NaAs3O4I2 (Amm2)

This crystal was derived from NaSb3O4Br2 (Amm2; itself a constructed crystal) by replacing Sb by As, then replacing Br by I.

The geometry is from HSE06 (our DFT code, 420 eV cutoff) under symmetry constraints. Values from r2SCAN (our DFT code) and the machine-learned potential SevenNet-0 follow a separate relaxation.

Computing times, on virtual CPUs of a shared AMD EPYC server
Method | k-points | One run
HSE06 (our DFT code) | 5×5×5 | 2.3 min on 4 CPUs
HSE06 (VASP) | 3×3×3 | not given
r2SCAN (our DFT code) | 5×5×5 | 76 s on 1 CPU
MS2 (GPAW) | 5×5×5 | not given
mTASK (VASP) | 5×5×5 | not given
DD-PBE0+SOC (our DFT code) | 3×3×3 | 4.5 min on 4 CPUs
SevenNet-0 | n/a | under 1 s on 1 CPU
One run is the wall time to compute the 10-atom cell from scratch, at fixed geometry with those k-points, plus any analysis of its bands, orbitals and charges, which differs between methods. One run of DD-PBE0+SOC (our DFT code) leaves out the run for its permittivity. Semilocal runs correct the energies, forces and stresses of HSE06 (VASP) for a coarse k-mesh, and a single run's time leaves them out.

A machine-learned potential finds that this structure, once disturbed, distorts and gains at least 125 meV per atom. Spin-orbit coupling is left out of the properties listed below, though the crystal holds I. The formation energy's elemental references include the I2 molecule.

The crystal is orthorhombic (Amm2). Its primitive cell in JSON:
{"lattice_angstrom": [[5.1672, 0.0, 0.0], [0.0, 2.6085, 6.6404], [0.0, -2.6085, 6.6404]], "species": ["O", "O", "O", "O", "Na", "I", "I", "As", "As", "As"], "fractional": [[0.7366, 0.8514, 0.3853], [0.2634, 0.3853, 0.8514], [0.2634, 0.8514, 0.3853], [0.7366, 0.3853, 0.8514], [0.0, 0.005, 0.005], [0.0, 0.3275, 0.3275], [0.5, 0.8636, 0.8636], [0.0, 0.6869, 0.6869], [0.5, 0.5533, 0.5533], [0.5, 0.1887, 0.1887]]}

At 0 K, PBEsol in the program VASP finds it unstable, with imaginary vibration at the zone centre (down to 154i cm⁻¹).

Property | HSE06 | r2SCAN | SevenNet-0
Band gap (eV) | 0.93 | 0.49 | n/a
Formation energy (eV/atom) | −0.868 | −0.967 | −0.993
Volume per atom (Å³) | 17.90 | 17.96 | 20.97
Harmonic-mean electron mass (m_e) | 0.332 | 0.317 | n/a

In HSE06 the gap is indirect. Local-orbital LDA in the program SIESTA disagrees on the formation energy, giving −1.251 eV/atom.